Relaxed point defects in MgTiN2 (R-3m)

Each is one defect in a periodic cell, named by the atoms that it adds and removes. Nearby atoms may have rearranged, and its site needn't be the most stable one. Unless it was free, the lattice is the bulk crystal's, which may come from another functional.

C in place of one N atom (CMg49N97Ti49, atomic moments summing to 0.7 μB), relaxed in r2SCAN:
196
Lattice="10.5363 -6.0831 -4.9792 0 12.1663 -4.9792 10.5363 6.0831 4.9792" pbc="T T T"
Mg 10.536 6.08 -9.952
N 10.538 4.327 -8.625
N 9.02 6.957 -8.623
N 12.052 6.957 -8.624
Ti 10.536 2.609 -7.464
Ti 12.012 5.227 -7.451
Ti 7.532 7.82 -7.464
Ti 10.539 7.786 -7.451
Ti 13.545 7.817 -7.462
Ti 9.057 5.23 -7.447
N 10.537 0.863 -6.321
N 9.025 3.451 -6.318
N 12.048 3.452 -6.318
N 7.51 6.084 -6.317
C 10.537 6.082 -6.333
N 13.567 6.085 -6.316
N 6.018 8.689 -6.321
N 9.016 8.704 -6.316
N 12.057 8.704 -6.317
N 15.055 8.689 -6.321
Mg 9.034 -3.478 -4.975
Mg 12.04 -3.479 -4.975
Mg 7.526 -0.872 -4.978
Mg 10.537 -0.867 -4.981
Mg 6.023 1.736 -4.978
Mg 9.027 1.732 -4.978
Mg 12.046 1.732 -4.978
Mg 4.517 4.344 -4.979
Mg 7.526 4.343 -4.977
Mg 10.536 4.318 -4.964
Mg 13.547 4.343 -4.978
Mg 3.011 6.95 -4.978
Mg 6.017 6.948 -4.978
Mg 15.058 6.948 -4.977
Mg 9.011 6.964 -4.962
Mg 12.063 6.964 -4.963
Mg 1.507 9.557 -4.975
Mg 4.519 9.554 -4.98
Mg 7.524 9.562 -4.977
Mg 10.537 9.558 -4.977
Mg 13.549 9.562 -4.977
Mg 16.555 9.554 -4.98
Mg 19.566 9.558 -4.974
Mg 3.01 12.161 -4.974
Mg 6.021 12.164 -4.977
Mg 9.03 12.163 -4.979
Mg 12.043 12.163 -4.979
Mg 15.052 12.165 -4.978
Mg 18.063 12.161 -4.973
N 7.526 -2.607 -3.637
N 10.537 -2.582 -3.646
N 13.548 -2.606 -3.637
N 6.022 -0.002 -3.635
N 9.03 0.005 -3.636
N 12.044 0.006 -3.636
N 15.052 -0.002 -3.635
N 4.517 2.605 -3.635
N 7.527 2.606 -3.633
N 10.537 2.603 -3.631
N 13.547 2.607 -3.633
N 16.556 2.605 -3.636
N 3.012 5.212 -3.635
N 6.023 5.211 -3.633
N 9.028 5.21 -3.622
N 12.045 5.21 -3.622
N 15.051 5.211 -3.633
N 18.062 5.212 -3.635
N 1.509 7.816 -3.637
N 4.522 7.814 -3.635
N 7.525 7.82 -3.631
N 10.537 7.826 -3.622
N 13.549 7.82 -3.63
N 16.551 7.814 -3.635
N 19.566 7.817 -3.637
N 3.032 10.413 -3.646
N 6.026 10.425 -3.635
N 9.033 10.427 -3.634
N 12.041 10.427 -3.634
N 15.048 10.425 -3.635
N 18.042 10.413 -3.646
N 4.519 13.033 -3.636
N 7.526 13.033 -3.635
N 10.537 13.031 -3.637
N 13.547 13.032 -3.635
N 16.554 13.033 -3.636
Ti 9.044 -1.755 -2.493
Ti 12.031 -1.756 -2.494
Ti 6.026 -1.739 -2.487
Ti 15.047 -1.74 -2.488
Ti 4.517 0.868 -2.486
Ti 7.53 0.859 -2.487
Ti 10.537 0.863 -2.492
Ti 13.544 0.858 -2.487
Ti 16.556 0.867 -2.486
Ti 3.011 3.475 -2.486
Ti 6.02 3.473 -2.489
Ti 9.028 3.471 -2.485
Ti 12.045 3.471 -2.484
Ti 15.054 3.473 -2.489
Ti 18.062 3.475 -2.486
Ti 1.507 6.085 -2.488
Ti 4.511 6.085 -2.488
Ti 7.525 6.077 -2.484
Ti 10.537 6.077 -2.487
Ti 13.55 6.077 -2.484
Ti 16.563 6.085 -2.487
Ti 19.566 6.084 -2.488
Ti 3.002 8.702 -2.493
Ti 6.019 8.686 -2.489
Ti 9.033 8.688 -2.484
Ti 12.041 8.688 -2.484
Ti 15.054 8.686 -2.488
Ti 18.071 8.703 -2.493
Ti 4.499 11.292 -2.493
Ti 7.521 11.294 -2.486
Ti 10.536 11.296 -2.489
Ti 13.551 11.295 -2.486
Ti 16.571 11.292 -2.495
Ti 6.02 13.898 -2.488
Ti 9.032 13.903 -2.487
Ti 12.043 13.902 -2.487
Ti 15.056 13.899 -2.488
N 4.517 -0.872 -1.343
N 7.522 -0.867 -1.341
N 10.536 -0.872 -1.342
N 13.552 -0.867 -1.341
N 16.558 -0.872 -1.344
N 3.012 1.735 -1.343
N 6.019 1.736 -1.341
N 9.031 1.735 -1.34
N 12.042 1.735 -1.34
N 15.055 1.736 -1.341
N 18.062 1.735 -1.343
N 1.507 4.341 -1.344
N 4.516 4.34 -1.341
N 7.524 4.341 -1.337
N 10.537 4.343 -1.337
N 13.55 4.341 -1.338
N 16.558 4.34 -1.341
N 19.567 4.341 -1.343
N 3.013 6.942 -1.342
N 6.02 6.949 -1.339
N 15.054 6.95 -1.339
N 18.06 6.942 -1.341
N 9.03 6.951 -1.337
N 12.043 6.951 -1.337
N 4.516 9.557 -1.341
N 7.526 9.558 -1.339
N 10.536 9.559 -1.337
N 13.547 9.558 -1.339
N 16.558 9.556 -1.341
N 6.028 12.165 -1.342
N 9.033 12.165 -1.341
N 12.041 12.165 -1.341
N 15.047 12.165 -1.341
N 7.528 14.769 -1.344
N 10.537 14.769 -1.344
N 13.546 14.77 -1.344
Mg 4.516 2.604 0.003
Mg 7.525 2.603 0.003
Mg 10.537 2.603 0.002
Mg 13.549 2.603 0.002
Mg 16.558 2.604 0.002
Mg 3.011 5.211 0.001
Mg 6.019 5.211 0.003
Mg 9.031 5.212 0.004
Mg 12.043 5.212 0.004
Mg 15.054 5.211 0.003
Mg 4.514 7.819 0.001
Mg 7.525 7.819 0.002
Mg 10.537 7.819 0.004
Mg 13.548 7.819 0.003
Mg 6.02 10.427 0
Mg 9.031 10.428 0.002
Mg 12.042 10.427 0.002
Mg 7.527 13.033 0.001
Mg 10.537 13.034 0.002
N 6.022 3.474 1.345
N 9.032 3.473 1.344
N 12.042 3.473 1.344
N 15.052 3.474 1.344
N 7.526 6.081 1.345
N 10.537 6.08 1.345
N 13.548 6.081 1.345
N 9.031 8.688 1.345
N 12.043 8.688 1.345
N 10.537 11.295 1.344
Ti 7.524 4.343 2.491
Ti 10.537 4.343 2.493
Ti 13.55 4.342 2.492
Ti 12.043 6.95 2.493
Ti 9.031 6.95 2.493
Ti 10.537 9.559 2.492
N 9.032 5.211 3.638
N 12.041 5.211 3.638
N 10.536 7.817 3.637

Na in place of one Mg atom (Mg19N40NaTi20, charge +1), loosely relaxed in r2SCAN:
80
Lattice="-7.5259 -4.3451 4.9792 7.5259 -4.3451 4.9792 0 1.738 9.9585" pbc="T T T"
Na 0.213 -0.112 0.244
Ti 1.486 -0.93 2.545
Ti -1.522 -0.849 2.502
N -4.591 -2.605 3.644
N 4.449 -2.568 3.585
N -0.002 -0.022 3.64
N -1.549 -2.637 3.668
N 1.515 -2.6 3.663
Mg -4.508 -4.338 4.989
Mg 1.552 -4.332 4.966
Mg 4.58 -4.3 4.952
Mg -3.025 -1.752 4.97
Mg -0.01 -1.74 4.988
Mg 3.026 -1.719 4.982
N 0.001 -3.46 6.302
N 2.998 -3.455 6.327
N -3.012 -3.444 6.346
N 1.507 -0.865 6.318
N 5.978 -3.481 6.416
N -5.928 -3.403 6.422
N -1.505 -0.833 6.357
Ti -0.02 -5.005 7.351
Ti 2.985 -5.252 7.471
Ti -2.989 -5.185 7.479
Ti -4.537 -2.675 7.516
Ti 4.523 -2.636 7.456
Ti -1.549 -2.467 7.496
Ti 1.581 -2.548 7.481
Ti 0.04 0.055 7.472
N -1.477 -4.381 8.609
N 1.452 -4.374 8.609
N 4.499 -4.367 8.625
N -4.491 -4.32 8.646
N 2.973 -1.768 8.622
N -2.959 -1.657 8.64
N -0.03 -1.648 8.627
Mg -1.504 -6.179 9.925
Mg -6.033 -3.469 9.942
Mg -0.021 -3.495 9.946
Mg 2.968 -3.476 9.93
Mg 6.014 -3.5 9.92
Mg 1.545 -6.081 10.024
Mg -2.988 -3.48 9.963
Mg -1.473 -0.882 10.042
Mg 1.498 -0.881 9.968
N 4.467 -2.621 11.245
N -2.969 -5.231 11.282
N 0.014 -5.249 11.279
N 3.031 -5.18 11.285
N -4.534 -2.616 11.29
N -1.531 -2.609 11.31
N 1.457 -2.632 11.301
N 0.014 -0.098 11.417
Ti 4.338 -4.367 12.337
Ti -1.57 -4.411 12.425
Ti -4.533 -4.288 12.408
Ti 0.012 -1.777 12.446
Ti 0.027 -6.952 12.465
Ti 1.418 -4.314 12.463
Ti -2.951 -1.742 12.462
Ti 3.037 -1.685 12.457
N -5.92 -3.52 13.525
N -1.522 -6.066 13.591
N 1.504 -6.072 13.604
N -3 -3.478 13.581
N 0.041 -3.489 13.61
N 3.067 -3.477 13.587
N 6.392 -2.902 13.615
Mg -3.072 -5.194 14.869
Mg 0.024 -5.196 14.901
Mg 3.029 -5.206 14.932
Mg -1.52 -2.595 14.919
N 0 -6.951 16.158
N -1.507 -4.282 16.228
N -4.542 -4.342 16.266
N 1.48 -4.35 16.314
N 4.521 -4.337 16.27
Ti -1.554 -6.037 17.12
Ti 1.503 -6.115 17.394
N -0.319 -5.822 18.596

Na in place of one Mg atom (Mg48N98NaTi49, charge -1), relaxed in r2SCAN:
196
Lattice="10.5363 -6.0831 -4.9792 0 12.1663 -4.9792 10.5363 6.0831 4.9792" pbc="T T T"
N 10.538 4.296 -8.553
N 8.989 6.976 -8.554
N 12.082 6.977 -8.553
Ti 10.535 2.617 -7.457
Ti 9.035 5.22 -7.479
Ti 12.029 5.216 -7.475
Ti 7.536 7.817 -7.457
Ti 10.541 7.81 -7.479
Ti 13.539 7.815 -7.457
N 10.537 0.854 -6.313
N 9.023 3.467 -6.307
N 12.049 3.469 -6.307
N 7.517 6.08 -6.307
N 10.538 6.083 -6.317
N 13.559 6.08 -6.306
N 6.009 8.697 -6.312
N 9.028 8.702 -6.307
N 12.044 8.7 -6.307
N 15.064 8.697 -6.313
Mg 9.035 -3.484 -4.98
Mg 7.527 -0.872 -4.98
Mg 10.536 -0.875 -4.981
Mg 6.022 1.737 -4.98
Mg 9.031 1.734 -4.976
Mg 12.042 1.734 -4.976
Mg 4.516 4.346 -4.98
Mg 7.525 4.344 -4.979
Mg 10.536 4.343 -4.976
Mg 13.548 4.344 -4.978
Mg 3.01 6.954 -4.98
Mg 6.018 6.953 -4.976
Mg 9.03 6.954 -4.977
Mg 12.044 6.953 -4.976
Mg 15.056 6.953 -4.976
Mg 1.502 9.566 -4.979
Mg 4.511 9.562 -4.981
Mg 7.523 9.562 -4.976
Mg 10.537 9.56 -4.979
Mg 13.55 9.561 -4.976
Mg 16.563 9.562 -4.981
N 7.529 -2.604 -3.633
N 10.537 -2.618 -3.641
N 13.545 -2.604 -3.633
N 6.022 0 -3.637
N 9.031 -0.003 -3.637
N 12.042 -0.003 -3.636
N 15.05 0 -3.638
N 4.518 2.608 -3.638
N 7.525 2.605 -3.636
N 10.537 2.606 -3.635
N 13.549 2.605 -3.635
N 16.557 2.607 -3.638
N 3.012 5.214 -3.637
N 6.019 5.214 -3.635
N 9.031 5.214 -3.636
N 12.042 5.214 -3.636
N 15.054 5.213 -3.635
N 18.061 5.215 -3.637
N 1.51 7.821 -3.633
N 4.513 7.822 -3.636
N 7.525 7.822 -3.635
N 10.537 7.821 -3.636
N 13.548 7.821 -3.635
N 16.56 7.822 -3.636
N 19.564 7.822 -3.633
N 3.002 10.433 -3.641
N 6.019 10.429 -3.636
N 9.031 10.43 -3.635
N 12.043 10.43 -3.635
N 15.055 10.43 -3.636
N 18.073 10.434 -3.641
N 4.516 13.031 -3.633
N 7.526 13.034 -3.637
N 10.537 13.033 -3.638
N 13.547 13.034 -3.638
N 16.555 13.031 -3.633
Ti 6.017 -1.745 -2.489
Ti 9.028 -1.747 -2.484
Ti 12.047 -1.745 -2.486
Ti 15.056 -1.744 -2.491
Ti 4.515 0.862 -2.496
Ti 7.528 0.866 -2.49
Ti 10.538 0.861 -2.491
Ti 13.55 0.866 -2.49
Ti 16.564 0.861 -2.495
Ti 3.003 3.48 -2.496
Ti 6.016 3.472 -2.491
Ti 9.03 3.473 -2.49
Ti 12.043 3.473 -2.49
Ti 15.058 3.472 -2.49
Ti 18.071 3.474 -2.495
Ti 1.497 6.084 -2.49
Ti 4.514 6.084 -2.49
Ti 7.523 6.083 -2.49
Ti 10.537 6.083 -2.49
Ti 13.55 6.083 -2.49
Ti 16.56 6.081 -2.491
Ti 19.574 6.082 -2.491
Ti 3.003 8.689 -2.486
Ti 6.016 8.695 -2.49
Ti 9.03 8.693 -2.49
Ti 12.044 8.693 -2.49
Ti 15.059 8.693 -2.49
Ti 18.071 8.689 -2.484
Ti 4.509 11.304 -2.485
Ti 7.523 11.3 -2.49
Ti 10.535 11.304 -2.49
Ti 13.547 11.299 -2.49
Ti 16.558 11.305 -2.486
Ti 6.018 13.91 -2.49
Ti 9.027 13.912 -2.496
Ti 12.047 13.91 -2.495
Ti 15.057 13.911 -2.491
N 4.518 -0.866 -1.347
N 7.526 -0.868 -1.342
N 10.537 -0.868 -1.342
N 13.547 -0.869 -1.343
N 16.556 -0.866 -1.347
N 2.999 1.731 -1.339
N 6.018 1.736 -1.345
N 9.03 1.735 -1.345
N 12.042 1.736 -1.345
N 15.054 1.736 -1.344
N 18.07 1.733 -1.339
N 1.51 4.345 -1.348
N 4.513 4.344 -1.345
N 7.525 4.344 -1.346
N 10.536 4.345 -1.345
N 13.548 4.344 -1.345
N 16.56 4.344 -1.344
N 19.564 4.344 -1.347
N 3.012 6.951 -1.343
N 6.019 6.952 -1.345
N 9.031 6.952 -1.345
N 12.042 6.952 -1.344
N 15.054 6.952 -1.345
N 18.061 6.951 -1.343
N 4.517 9.558 -1.343
N 7.524 9.56 -1.345
N 10.536 9.56 -1.345
N 13.548 9.561 -1.345
N 16.556 9.558 -1.343
N 6.023 12.166 -1.343
N 9.031 12.169 -1.345
N 12.042 12.169 -1.344
N 15.052 12.165 -1.343
N 7.529 14.77 -1.347
N 10.537 14.784 -1.339
N 13.545 14.77 -1.347
Mg 3.002 -0.001 0
Mg 6.018 0 0
Mg 9.031 0 0
Mg 12.043 0 -0.001
Mg 15.054 0 -0.001
Mg 18.07 0 -0.001
Mg 1.501 2.601 -0.001
Mg 4.51 2.604 0
Mg 7.523 2.604 -0.005
Mg 10.536 2.605 -0.002
Mg 13.549 2.604 -0.004
Mg 16.562 2.604 0.001
Mg 3.009 5.212 -0.001
Mg 6.017 5.212 -0.005
Mg 9.029 5.212 -0.004
Mg 12.043 5.213 -0.004
Mg 15.055 5.213 -0.004
Mg 4.515 7.82 -0.001
Mg 7.525 7.821 -0.002
Mg 10.537 7.823 -0.004
Mg 13.549 7.822 -0.002
Mg 6.022 10.429 0
Mg 9.03 10.432 -0.005
Mg 12.042 10.432 -0.004
Mg 7.528 13.038 -0.001
Mg 10.537 13.041 0
Mg 9.036 15.65 -0.001
N 6.009 3.469 1.332
N 9.028 3.464 1.326
N 12.044 3.466 1.326
N 15.064 3.469 1.332
N 7.515 6.085 1.326
N 10.534 6.083 1.337
N 13.557 6.086 1.327
N 9.024 8.698 1.326
N 12.05 8.697 1.327
N 10.536 11.311 1.332
Ti 13.538 4.349 2.478
Ti 7.535 4.35 2.476
Ti 10.538 4.354 2.497
Ti 9.045 6.945 2.496
Ti 12.039 6.95 2.497
Ti 10.536 9.549 2.477
N 8.99 5.19 3.572
N 12.084 5.188 3.573
N 10.535 7.869 3.572
Na 10.537 6.083 4.977

In in place of one Ti atom (InMg20N40Ti19, charge -1), relaxed in r2SCAN:
80
Lattice="-7.5259 -4.3451 4.9792 7.5259 -4.3451 4.9792 0 1.738 9.9585" pbc="T T T"
Ti -1.48 -0.879 2.488
Ti 1.478 -0.859 2.484
N -4.502 -2.603 3.632
N -1.519 -2.602 3.626
N 1.512 -2.614 3.625
N 4.498 -2.59 3.633
N 0.003 -0.025 3.639
Mg -4.488 -4.351 4.988
Mg -1.507 -4.333 4.975
Mg 1.509 -4.335 4.975
Mg 4.5 -4.345 4.984
Mg 0 -1.752 4.97
Mg -3.035 -1.73 4.962
Mg 3.029 -1.735 4.966
N -6.003 -3.477 6.325
N -3.023 -3.477 6.318
N 0.002 -3.47 6.318
N 3.031 -3.491 6.316
N 6.017 -3.465 6.326
N -1.602 -0.929 6.255
N 1.605 -0.931 6.255
Ti -2.973 -5.23 7.474
Ti -0.002 -5.215 7.462
Ti 2.975 -5.194 7.455
Ti -4.523 -2.66 7.469
Ti -1.525 -2.59 7.454
Ti 1.484 -2.58 7.474
Ti 4.516 -2.647 7.466
In 0 0.002 7.464
N 0.002 -6.953 8.613
N -1.513 -4.371 8.614
N 1.517 -4.369 8.612
N -4.52 -4.319 8.61
N 4.513 -4.321 8.607
N -2.999 -1.739 8.615
N 3.008 -1.735 8.615
N 0.01 -1.851 8.683
Mg -6.024 -3.468 9.95
Mg 6.019 -3.475 9.946
Mg 0.003 -8.672 9.961
Mg -1.506 -6.089 9.954
Mg 1.51 -6.09 9.954
Mg -3.007 -3.467 9.954
Mg -0.001 -3.508 9.966
Mg 3.004 -3.465 9.954
Mg -1.5 -0.871 9.959
Mg 1.51 -0.866 9.962
N -2.992 -5.192 11.295
N 0.005 -5.242 11.293
N 2.988 -5.189 11.293
N -4.525 -2.601 11.296
N -1.498 -2.614 11.3
N 1.495 -2.603 11.302
N 4.521 -2.607 11.293
N 0.001 0.03 11.29
Ti -0.018 -6.895 12.438
Ti -4.5 -4.35 12.443
Ti 1.545 -4.358 12.45
Ti -1.551 -4.328 12.441
Ti 4.491 -4.342 12.44
Ti 0.018 -1.793 12.448
Ti -3.004 -1.686 12.441
Ti 3.011 -1.696 12.442
N -1.494 -6.083 13.586
N 1.5 -6.072 13.588
N -2.983 -3.495 13.595
N 2.994 -3.494 13.593
N 0 -3.444 13.595
N -5.922 -3.413 13.654
N 5.927 -3.407 13.655
Mg -3.002 -5.22 14.934
Mg 0.001 -5.18 14.922
Mg 3.009 -5.218 14.936
N -0.007 -6.836 16.205
N -4.51 -4.366 16.281
N 4.523 -4.366 16.279
N -1.513 -4.313 16.275
N 1.514 -4.314 16.275
Ti -1.485 -6.115 17.42
Ti 1.523 -6.097 17.437

Sb in place of one Ti atom (Mg20N40SbTi19, charge +1), loosely relaxed in r2SCAN:
80
Lattice="-7.5259 -4.3451 4.9792 7.5259 -4.3451 4.9792 0 1.738 9.9585" pbc="T T T"
Ti -1.495 -0.869 2.488
Ti 1.497 -0.868 2.482
N -4.521 -2.604 3.635
N -1.5 -2.61 3.629
N 1.504 -2.613 3.63
N 4.524 -2.598 3.635
N 0.002 0.004 3.62
Mg -4.524 -4.343 4.978
Mg 4.529 -4.341 4.976
Mg 0.002 -1.753 4.965
Mg -3.002 -1.738 4.97
Mg 3 -1.738 4.976
N -6.022 -3.468 6.321
N -3.004 -3.477 6.314
N 0.003 -3.486 6.323
N 3.005 -3.482 6.317
N 6.023 -3.466 6.321
N -1.508 -0.865 6.29
N 1.508 -0.867 6.291
Ti -3.051 -5.219 7.472
Ti -0.002 -5.221 7.466
Ti 3.054 -5.206 7.459
Ti -1.545 -2.664 7.461
Ti 1.53 -2.667 7.465
Ti -4.53 -2.602 7.478
Ti 4.535 -2.596 7.475
Sb 0 0.002 7.463
N 0.001 -6.932 8.609
N -4.514 -4.345 8.609
N -1.508 -4.33 8.609
N 1.508 -4.329 8.609
N 4.514 -4.349 8.608
N -3.021 -1.741 8.606
N 0.001 -1.738 8.634
N 3.026 -1.738 8.607
Mg -6.008 -3.469 9.947
Mg 6.01 -3.47 9.944
Mg 0 -8.668 9.964
Mg -1.502 -6.069 9.958
Mg 1.508 -6.069 9.955
Mg -3.013 -3.472 9.956
Mg 0 -3.454 9.957
Mg 3.013 -3.47 9.952
Mg -1.517 -0.872 9.962
Mg 1.518 -0.873 9.964
N -3.015 -5.208 11.302
N 0.002 -5.196 11.294
N 3.015 -5.205 11.298
N -4.504 -2.596 11.303
N -1.509 -2.604 11.303
N 1.51 -2.602 11.303
N 4.506 -2.6 11.302
N 0 0 11.309
Ti 0 -6.965 12.439
Ti -1.477 -4.34 12.447
Ti 1.479 -4.345 12.442
Ti 4.457 -4.347 12.438
Ti -2.998 -1.743 12.429
Ti 2.996 -1.747 12.436
Ti -4.461 -4.353 12.453
Ti 0 -1.723 12.45
N -1.507 -6.083 13.586
N 1.509 -6.082 13.585
N -6.02 -3.477 13.619
N -3.011 -3.479 13.588
N 0.002 -3.488 13.595
N 3.018 -3.478 13.588
N 6.022 -3.471 13.618
Mg -3.01 -5.214 14.936
Mg 0.002 -5.232 14.932
Mg 3.013 -5.214 14.932
Mg -1.504 -2.615 14.934
Mg 1.505 -2.618 14.933
N -0.001 -6.948 16.253
N -1.506 -4.355 16.28
N 1.508 -4.357 16.28
N -4.512 -4.337 16.28
N 4.516 -4.338 16.279
Ti -1.536 -6.03 17.423
Ti 1.548 -6.025 17.423

Bi in place of one Ti atom (BiMg20N40Ti19, charge +1), loosely relaxed in r2SCAN:
80
Lattice="-7.5259 -4.3451 4.9792 7.5259 -4.3451 4.9792 0 1.738 9.9585" pbc="T T T"
Ti -1.493 -0.87 2.488
Ti 1.495 -0.867 2.482
N -4.515 -2.599 3.635
N -1.501 -2.613 3.623
N 1.504 -2.616 3.623
N 4.517 -2.593 3.636
N 0.001 0.001 3.624
Mg -4.507 -4.337 4.99
Mg 4.513 -4.335 4.987
Mg 0.003 -1.764 4.953
Mg -3.017 -1.743 4.958
Mg 3.014 -1.744 4.965
N -1.569 -0.901 6.247
N 1.569 -0.902 6.248
N -6.021 -3.465 6.327
N -3.009 -3.482 6.314
N 0.002 -3.485 6.322
N 3.01 -3.488 6.316
N 6.023 -3.462 6.327
Ti -3.049 -5.22 7.474
Ti -0.002 -5.221 7.467
Ti 3.053 -5.204 7.457
Ti -1.554 -2.675 7.461
Ti 1.535 -2.678 7.466
Ti -4.536 -2.608 7.48
Ti 4.539 -2.601 7.476
Bi 0.001 0.002 7.464
N 0.001 -6.933 8.609
N -4.513 -4.341 8.605
N -1.513 -4.34 8.609
N 1.513 -4.338 8.608
N 4.514 -4.345 8.604
N -3.019 -1.741 8.606
N 3.024 -1.737 8.607
N 0.002 -1.81 8.678
Mg -6 -3.463 9.937
Mg 6.002 -3.465 9.935
Mg 0.001 -8.657 9.976
Mg -1.502 -6.072 9.958
Mg 1.508 -6.073 9.955
Mg -3.013 -3.472 9.957
Mg -0.001 -3.477 9.969
Mg 3.013 -3.469 9.951
Mg -1.524 -0.877 9.972
Mg 1.526 -0.877 9.974
N -3.005 -5.207 11.301
N 0.002 -5.203 11.293
N 3.004 -5.203 11.298
N -4.505 -2.595 11.303
N -1.509 -2.608 11.304
N 1.51 -2.605 11.305
N 4.506 -2.6 11.302
N 0 0.003 11.306
Ti -0.001 -6.957 12.441
Ti -1.482 -4.339 12.446
Ti 1.483 -4.346 12.442
Ti 4.44 -4.345 12.438
Ti -2.993 -1.739 12.428
Ti 0.001 -1.73 12.448
Ti 2.989 -1.742 12.434
Ti -4.444 -4.353 12.453
N -1.507 -6.081 13.584
N 1.51 -6.078 13.584
N -3 -3.482 13.589
N 0.002 -3.483 13.595
N 3.007 -3.48 13.588
N -5.958 -3.441 13.662
N 5.962 -3.435 13.66
Mg -3.01 -5.214 14.936
Mg 0.002 -5.209 14.921
Mg 3.013 -5.214 14.931
Mg -1.504 -2.612 14.933
Mg 1.504 -2.615 14.932
N -0.002 -6.878 16.21
N -4.512 -4.341 16.285
N -1.51 -4.345 16.281
N 1.514 -4.347 16.28
N 4.515 -4.343 16.283
Ti -1.543 -6.021 17.421
Ti 1.558 -6.014 17.424
